Relaxed structures from a DFT study of SiMe3(NMe2) adsorbed on aminated monoclinic HfO2(001), with 3.8 bridging NH2 and 3.8 bridging OH per nm²

They can include metastable forms and reference structures, such as a clean host or a free molecule. Learned potentials proposed many of the starting structures, and made any amorphous part.

A slab (C5H39Hf32N9O64Si), relaxed in r2SCAN+rVV10 with the first 40 atoms held:
150
Lattice="10.179 0 0 0 10.3684 0 0 0 33" pbc="T T F"
H 4.284 1.05 5.001
H 9.373 1.047 5
H 4.287 6.232 5
H 9.374 6.232 5.001
H 3.098 2.048 5.49
H 8.188 2.046 5.488
H 3.101 7.231 5.486
H 8.187 7.23 5.488
N 3.767 1.36 5.815
N 8.857 1.359 5.814
N 3.769 6.543 5.813
N 8.856 6.543 5.814
O 4.429 3.962 6.258
O 9.518 3.962 6.258
O 4.428 9.146 6.258
O 9.518 9.146 6.258
H 0.518 0.019 6.366
H 5.608 0.019 6.365
H 0.519 5.203 6.365
H 5.607 5.203 6.369
O 1.145 0.739 6.639
O 6.234 0.739 6.64
O 1.146 5.925 6.638
O 6.234 5.923 6.642
Hf 2.993 4.974 7.156
Hf 8.082 4.974 7.157
Hf 2.992 10.159 7.157
Hf 8.082 10.158 7.157
Hf 5.071 2.413 7.383
Hf 10.161 2.412 7.382
Hf 5.071 7.597 7.383
Hf 10.16 7.596 7.383
O 1.775 3.385 7.637
O 6.864 3.384 7.637
O 1.775 8.568 7.637
O 6.864 8.569 7.637
O 3.574 1.24 8.471
O 8.664 1.239 8.471
O 3.574 6.424 8.47
O 8.663 6.423 8.471
O 4.039 3.898 8.773
O 9.127 3.897 8.775
O 4.038 9.082 8.775
O 9.128 9.081 8.775
O 0.783 1.688 9.326
O 5.872 1.69 9.328
O 0.782 6.873 9.327
O 5.872 6.875 9.328
Hf 2.464 2.776 9.656
Hf 7.553 2.776 9.658
Hf 2.463 7.96 9.656
Hf 7.553 7.96 9.657
Hf 4.697 0.223 10.111
Hf 9.787 0.224 10.111
Hf 4.698 5.407 10.11
Hf 9.786 5.407 10.111
O 1.317 4.298 10.369
O 6.41 4.3 10.37
O 1.318 9.482 10.371
O 6.409 9.483 10.37
O 3.127 1.333 11.047
O 8.217 1.333 11.047
O 3.128 6.517 11.045
O 8.216 6.518 11.048
O 3.624 3.839 11.326
O 8.714 3.84 11.334
O 3.623 9.024 11.332
O 8.714 9.024 11.332
O 0.34 0.872 12.014
O 5.429 0.869 12.014
O 0.34 6.057 12.012
O 5.43 6.054 12.015
Hf 2.056 4.95 12.266
Hf 7.147 4.95 12.271
Hf 2.055 10.134 12.269
Hf 7.146 10.134 12.269
Hf 4.285 2.403 12.719
Hf 9.377 2.403 12.725
Hf 4.288 7.586 12.722
Hf 9.376 7.586 12.723
O 0.89 3.47 13.037
O 5.983 3.465 13.032
O 0.89 8.654 13.036
O 5.981 8.653 13.035
O 2.708 1.278 13.613
O 7.797 1.279 13.613
O 2.706 6.464 13.607
O 7.799 6.463 13.616
O 3.188 3.94 13.889
O 8.278 3.944 13.907
O 3.187 9.125 13.902
O 8.276 9.125 13.902
O 4.959 1.819 14.754
O 10.051 1.815 14.757
O 4.96 7.005 14.752
O 10.052 7.001 14.755
Hf 1.682 2.76 14.987
Hf 6.766 2.757 14.982
Hf 1.68 7.944 14.983
Hf 6.765 7.943 14.988
Hf 3.749 0.214 15.228
Hf 8.84 0.212 15.23
Hf 3.75 5.393 15.22
Hf 8.838 5.402 15.238
O 0.519 4.442 15.695
O 5.614 4.453 15.686
O 0.524 9.635 15.697
O 5.611 9.638 15.696
H 1.145 5.146 16.007
H 6.235 5.175 15.976
H 1.147 10.354 15.987
H 6.235 10.357 15.988
O 2.312 1.221 16.144
O 7.403 1.224 16.14
O 2.321 6.413 16.135
O 7.389 6.406 16.14
N 2.985 3.822 16.537
N 8.063 3.818 16.557
N 2.982 9.006 16.559
N 8.072 9.003 16.559
H 3.667 3.132 16.83
H 8.721 3.11 16.861
H 3.651 8.317 16.879
H 8.732 8.304 16.88
H 2.469 4.102 17.375
H 7.528 4.095 17.373
H 2.462 9.309 17.374
H 7.549 9.304 17.373
H 0.389 6.605 17.58
H 0.786 2.453 18.359
H 9.184 5.956 18.499
C 10.112 6.527 18.571
H 9.789 3.74 18.658
H 3.223 6.67 18.67
H 9.844 7.538 18.895
C 0.48 3.232 19.072
H 3.025 2.669 19.231
N 1.567 4.175 19.274
C 2.767 6.808 19.653
Si 1.192 5.811 19.753
H 2.543 7.872 19.77
C 2.726 3.518 19.857
H 3.571 4.205 19.912
H 0.178 2.729 20.004
H 3.494 6.544 20.424
H 2.53 3.127 20.868
C 0.498 5.875 21.494
H 9.744 5.309 21.569
H 0.284 6.902 21.802
H 1.199 5.453 22.22

A slab (C5H39Hf32N9O64Si), relaxed in r2SCAN+rVV10 with the first 40 atoms held:
150
Lattice="10.179 0 0 0 10.3684 0 0 0 33" pbc="T T F"
H 4.284 1.05 5.001
H 9.373 1.047 5
H 4.287 6.232 5
H 9.374 6.232 5.001
H 3.098 2.048 5.49
H 8.188 2.046 5.488
H 3.101 7.231 5.486
H 8.187 7.23 5.488
N 3.767 1.36 5.815
N 8.857 1.359 5.814
N 3.769 6.543 5.813
N 8.856 6.543 5.814
O 4.429 3.962 6.258
O 9.518 3.962 6.258
O 4.428 9.146 6.258
O 9.518 9.146 6.258
H 0.518 0.019 6.366
H 5.608 0.019 6.365
H 0.519 5.203 6.365
H 5.607 5.203 6.369
O 1.145 0.739 6.639
O 6.234 0.739 6.64
O 1.146 5.925 6.638
O 6.234 5.923 6.642
Hf 2.993 4.974 7.156
Hf 8.082 4.974 7.157
Hf 2.992 10.159 7.157
Hf 8.082 10.158 7.157
Hf 5.071 2.413 7.383
Hf 10.161 2.412 7.382
Hf 5.071 7.597 7.383
Hf 10.16 7.596 7.383
O 1.775 3.385 7.637
O 6.864 3.384 7.637
O 1.775 8.568 7.637
O 6.864 8.569 7.637
O 3.574 1.24 8.471
O 8.664 1.239 8.471
O 3.574 6.424 8.47
O 8.663 6.423 8.471
O 4.038 3.897 8.775
O 9.128 3.897 8.775
O 4.039 9.082 8.773
O 9.127 9.081 8.775
O 0.783 1.688 9.326
O 5.872 1.69 9.328
O 0.782 6.872 9.327
O 5.871 6.875 9.329
Hf 2.464 2.776 9.657
Hf 7.553 2.776 9.657
Hf 2.464 7.96 9.655
Hf 7.553 7.96 9.658
Hf 4.699 0.222 10.11
Hf 9.786 0.223 10.11
Hf 4.698 5.407 10.11
Hf 9.787 5.407 10.111
O 1.318 4.297 10.371
O 6.409 4.299 10.37
O 1.318 9.482 10.369
O 6.41 9.484 10.37
O 3.128 1.332 11.046
O 8.216 1.333 11.048
O 3.127 6.517 11.046
O 8.217 6.517 11.047
O 3.623 3.839 11.332
O 8.714 3.839 11.332
O 3.624 9.022 11.326
O 8.714 9.024 11.334
O 0.34 0.872 12.013
O 5.43 0.869 12.016
O 0.34 6.056 12.014
O 5.429 6.052 12.015
Hf 2.055 4.949 12.269
Hf 7.146 4.949 12.27
Hf 2.056 10.133 12.266
Hf 7.147 10.134 12.271
Hf 4.287 2.401 12.722
Hf 9.376 2.402 12.723
Hf 4.286 7.586 12.718
Hf 9.377 7.587 12.725
O 0.89 3.47 13.038
O 5.981 3.468 13.035
O 5.984 8.648 13.031
O 0.89 8.653 13.036
O 2.705 1.278 13.609
O 7.8 1.279 13.616
O 2.709 6.461 13.612
O 7.797 6.462 13.613
O 3.187 3.94 13.903
O 8.276 3.94 13.903
O 3.188 9.123 13.889
O 8.278 9.128 13.907
O 4.96 1.819 14.752
O 10.053 1.816 14.756
O 4.96 7.002 14.753
O 10.051 6.998 14.757
Hf 1.68 2.759 14.985
Hf 6.765 2.758 14.987
Hf 1.682 7.942 14.986
Hf 6.766 7.941 14.981
Hf 3.749 0.207 15.222
Hf 8.838 0.218 15.239
Hf 3.75 5.398 15.228
Hf 8.84 5.395 15.23
O 0.524 4.449 15.699
O 5.612 4.454 15.695
O 0.519 9.625 15.692
O 5.613 9.636 15.685
H 1.146 5.169 15.989
H 6.235 5.172 15.988
H 1.144 10.328 16.006
H 6.234 10.358 15.975
O 2.323 1.229 16.137
O 7.389 1.221 16.14
O 2.313 6.404 16.143
O 7.403 6.409 16.141
N 2.983 9.005 16.537
N 2.983 3.823 16.561
N 8.071 3.818 16.56
N 8.062 9.002 16.557
H 3.665 8.315 16.831
H 3.651 3.132 16.882
H 8.731 3.12 16.882
H 8.718 8.293 16.861
H 2.461 4.125 17.375
H 7.546 4.119 17.373
H 2.465 9.284 17.374
H 7.526 9.278 17.372
H 0.384 1.408 17.578
H 0.763 7.622 18.334
H 9.168 0.762 18.483
C 10.099 1.326 18.565
H 9.767 8.909 18.645
H 3.195 1.484 18.684
H 9.836 2.337 18.893
C 0.458 8.395 19.053
H 2.996 7.822 19.218
N 1.546 9.334 19.265
C 2.741 1.598 19.672
Si 1.168 0.598 19.753
H 2.516 2.658 19.814
C 2.7 8.669 19.848
H 3.548 9.352 19.909
H 0.155 7.884 19.981
H 3.472 1.317 20.433
H 2.5 8.273 20.856
C 0.46 0.646 21.489
H 9.705 0.081 21.552
H 0.245 1.671 21.804
H 1.155 0.218 22.215

A slab (C5H39Hf32N9O64Si), relaxed in r2SCAN+rVV10 with the first 40 atoms held:
150
Lattice="10.179 0 0 0 10.3684 0 0 0 33" pbc="T T F"
H 4.284 1.05 5.001
H 9.373 1.047 5
H 4.287 6.232 5
H 9.374 6.232 5.001
H 3.098 2.048 5.49
H 8.188 2.046 5.488
H 3.101 7.231 5.486
H 8.187 7.23 5.488
N 3.767 1.36 5.815
N 8.857 1.359 5.814
N 3.769 6.543 5.813
N 8.856 6.543 5.814
O 4.429 3.962 6.258
O 9.518 3.962 6.258
O 4.428 9.146 6.258
O 9.518 9.146 6.258
H 0.518 0.019 6.366
H 5.608 0.019 6.365
H 0.519 5.203 6.365
H 5.607 5.203 6.369
O 1.145 0.739 6.639
O 6.234 0.739 6.64
O 1.146 5.925 6.638
O 6.234 5.923 6.642
Hf 2.993 4.974 7.156
Hf 8.082 4.974 7.157
Hf 2.992 10.159 7.157
Hf 8.082 10.158 7.157
Hf 5.071 2.413 7.383
Hf 10.161 2.412 7.382
Hf 5.071 7.597 7.383
Hf 10.16 7.596 7.383
O 1.775 3.385 7.637
O 6.864 3.384 7.637
O 1.775 8.568 7.637
O 6.864 8.569 7.637
O 3.574 1.24 8.471
O 8.664 1.239 8.471
O 3.574 6.424 8.47
O 8.663 6.423 8.471
O 4.038 3.897 8.774
O 9.128 3.897 8.774
O 4.038 9.082 8.775
O 9.128 9.081 8.775
O 0.783 1.689 9.327
O 5.872 1.69 9.329
O 0.782 6.873 9.328
O 5.871 6.875 9.329
Hf 2.464 2.776 9.657
Hf 7.554 2.775 9.657
Hf 2.463 7.96 9.657
Hf 7.553 7.96 9.657
Hf 4.698 0.223 10.111
Hf 9.787 0.223 10.111
Hf 4.697 5.407 10.11
Hf 9.786 5.406 10.11
O 1.319 4.298 10.37
O 6.409 4.3 10.368
O 1.32 9.484 10.37
O 6.409 9.484 10.37
O 3.127 1.333 11.048
O 8.217 1.333 11.049
O 3.127 6.517 11.046
O 8.217 6.518 11.046
O 3.624 3.838 11.331
O 8.715 3.838 11.331
O 3.625 9.024 11.332
O 8.714 9.025 11.332
O 0.341 0.87 12.016
O 5.429 0.867 12.015
O 0.339 6.053 12.014
O 5.428 6.052 12.015
Hf 2.056 4.948 12.268
Hf 7.145 4.947 12.268
Hf 2.058 10.135 12.27
Hf 7.146 10.134 12.27
Hf 4.288 2.401 12.722
Hf 9.378 2.402 12.725
Hf 4.288 7.587 12.722
Hf 9.376 7.587 12.719
O 0.892 3.468 13.038
O 5.984 3.462 13.031
O 0.894 8.651 13.03
O 5.983 8.651 13.034
O 2.709 1.278 13.617
O 7.797 1.278 13.617
O 2.71 6.462 13.609
O 7.798 6.462 13.608
O 3.188 3.94 13.898
O 8.276 3.939 13.899
O 3.19 9.128 13.902
O 8.277 9.124 13.903
O 4.962 1.815 14.755
O 10.05 1.819 14.759
O 4.96 7.005 14.755
O 10.05 7.004 14.75
Hf 1.683 2.759 14.992
Hf 6.767 2.756 14.988
Hf 1.679 7.939 14.979
Hf 6.767 7.941 14.985
Hf 3.748 0.216 15.235
Hf 8.84 0.214 15.23
Hf 3.751 5.394 15.225
Hf 8.844 5.399 15.218
O 0.526 4.454 15.69
O 5.622 4.46 15.667
O 0.521 9.633 15.688
O 5.611 9.632 15.691
H 1.148 5.175 15.98
H 6.245 5.183 15.953
H 6.229 10.35 15.991
H 1.142 10.354 15.98
O 2.303 1.218 16.144
O 7.404 1.226 16.15
O 2.309 6.404 16.134
O 7.404 6.406 16.134
N 8.075 3.831 16.549
N 2.988 3.822 16.556
N 2.97 8.993 16.552
N 8.071 9.005 16.561
H 8.749 3.147 16.875
H 3.656 3.157 16.939
H 3.636 8.302 16.878
H 8.736 8.31 16.88
H 2.454 4.162 17.348
H 7.567 4.149 17.365
H 2.428 9.275 17.361
H 7.546 9.299 17.377
H 4.133 0.228 18.148
H 5.544 4.891 18.138
H 5.832 0.611 18.45
H 7.456 2.176 18.567
H 2.42 1.811 18.65
C 4.826 0.681 18.865
N 4.459 2.067 19.093
C 5.351 4.864 19.213
H 4.331 5.225 19.37
C 3.054 2.186 19.461
C 7.302 2.484 19.603
H 2.793 3.233 19.636
H 6.027 5.573 19.7
H 4.781 0.06 19.778
H 8.05 3.243 19.85
Si 5.577 3.138 19.897
H 7.495 1.617 20.24
H 2.812 1.625 20.378
C 5.256 3.196 21.744
H 4.267 3.598 21.973
H 5.322 2.201 22.191
H 5.99 3.831 22.248

A slab (C5H39Hf32N9O64Si), relaxed in r2SCAN+rVV10 with the first 40 atoms held:
150
Lattice="10.179 0 0 0 10.3684 0 0 0 33" pbc="T T F"
H 4.284 1.05 5.001
H 9.373 1.047 5
H 4.287 6.232 5
H 9.374 6.232 5.001
H 3.098 2.048 5.49
H 8.188 2.046 5.488
H 3.101 7.231 5.486
H 8.187 7.23 5.488
N 3.767 1.36 5.815
N 8.857 1.359 5.814
N 3.769 6.543 5.813
N 8.856 6.543 5.814
O 4.429 3.962 6.258
O 9.518 3.962 6.258
O 4.428 9.146 6.258
O 9.518 9.146 6.258
H 0.518 0.019 6.366
H 5.608 0.019 6.365
H 0.519 5.203 6.365
H 5.607 5.203 6.369
O 1.145 0.739 6.639
O 6.234 0.739 6.64
O 1.146 5.925 6.638
O 6.234 5.923 6.642
Hf 2.993 4.974 7.156
Hf 8.082 4.974 7.157
Hf 2.992 10.159 7.157
Hf 8.082 10.158 7.157
Hf 5.071 2.413 7.383
Hf 10.161 2.412 7.382
Hf 5.071 7.597 7.383
Hf 10.16 7.596 7.383
O 1.775 3.385 7.637
O 6.864 3.384 7.637
O 1.775 8.568 7.637
O 6.864 8.569 7.637
O 3.574 1.24 8.471
O 8.664 1.239 8.471
O 3.574 6.424 8.47
O 8.663 6.423 8.471
O 4.038 3.897 8.775
O 9.127 3.897 8.776
O 4.039 9.082 8.773
O 9.128 9.081 8.774
O 0.783 1.689 9.327
O 5.872 1.69 9.328
O 0.782 6.872 9.327
O 5.871 6.874 9.329
Hf 2.464 2.775 9.657
Hf 7.553 2.776 9.658
Hf 2.464 7.96 9.655
Hf 7.553 7.96 9.658
Hf 4.698 0.223 10.11
Hf 9.786 0.223 10.11
Hf 4.698 5.406 10.111
Hf 9.787 5.407 10.111
O 1.318 4.296 10.372
O 6.409 4.298 10.372
O 1.318 9.483 10.368
O 6.41 9.485 10.368
O 3.127 1.332 11.048
O 8.216 1.333 11.048
O 3.128 6.516 11.045
O 8.217 6.517 11.048
O 3.624 3.838 11.334
O 8.714 3.839 11.336
O 3.624 9.023 11.324
O 8.714 9.023 11.331
O 0.339 0.873 12.015
O 5.428 0.869 12.016
O 0.341 6.055 12.013
O 5.429 6.052 12.015
Hf 2.055 4.947 12.269
Hf 7.146 4.949 12.273
Hf 2.057 10.135 12.266
Hf 7.147 10.134 12.268
Hf 4.288 2.401 12.726
Hf 9.377 2.403 12.726
Hf 4.286 7.587 12.715
Hf 9.376 7.585 12.722
O 0.889 3.471 13.042
O 5.982 3.467 13.039
O 5.984 8.648 13.028
O 0.891 8.652 13.03
O 2.704 1.28 13.615
O 7.799 1.278 13.615
O 2.711 6.461 13.607
O 7.798 6.462 13.614
O 3.185 3.938 13.905
O 8.277 3.941 13.91
O 3.189 9.128 13.884
O 8.278 9.124 13.9
O 4.961 1.819 14.759
O 10.052 1.816 14.759
O 4.957 7.004 14.752
O 10.052 6.998 14.753
Hf 1.677 2.759 14.994
Hf 6.768 2.759 14.992
Hf 1.687 7.939 14.973
Hf 6.763 7.942 14.979
Hf 3.741 0.212 15.227
Hf 8.841 0.212 15.228
Hf 3.754 5.394 15.225
Hf 8.84 5.4 15.238
O 0.521 4.448 15.705
O 5.615 4.454 15.694
O 0.523 9.623 15.688
O 5.609 9.64 15.682
H 1.145 5.168 15.991
H 6.236 5.175 15.987
H 1.141 10.327 16.014
H 6.231 10.358 15.975
O 7.409 1.226 16.143
O 2.311 6.399 16.133
O 7.395 6.41 16.139
O 2.315 1.23 16.15
N 2.99 8.992 16.524
N 8.055 9.006 16.55
N 2.986 3.827 16.568
N 8.068 3.825 16.57
H 3.691 8.312 16.797
H 3.648 3.132 16.892
H 8.731 3.131 16.895
H 8.707 8.302 16.871
H 2.466 4.139 17.379
H 7.545 4.133 17.381
H 2.453 9.21 17.367
H 7.522 9.305 17.358
H 0.228 7.148 17.691
H 0.58 0.816 18.254
H 9.684 9.81 18.547
H 3.098 6.835 18.565
C 10.141 7.068 18.749
H 2.848 0.752 18.941
H 9.13 7.453 18.894
C 0.328 0.02 18.968
H 10.119 6.002 18.996
N 1.492 9.544 19.185
C 2.859 6.973 19.622
C 2.62 10.329 19.665
Si 1.26 7.922 19.791
H 3.508 9.705 19.769
H 10.156 0.505 19.893
H 2.734 5.98 20.064
H 3.708 7.442 20.122
H 2.42 0.441 20.636
C 0.711 7.936 21.584
H 9.956 8.489 21.708
H 0.546 6.923 21.96
H 1.462 8.406 22.225
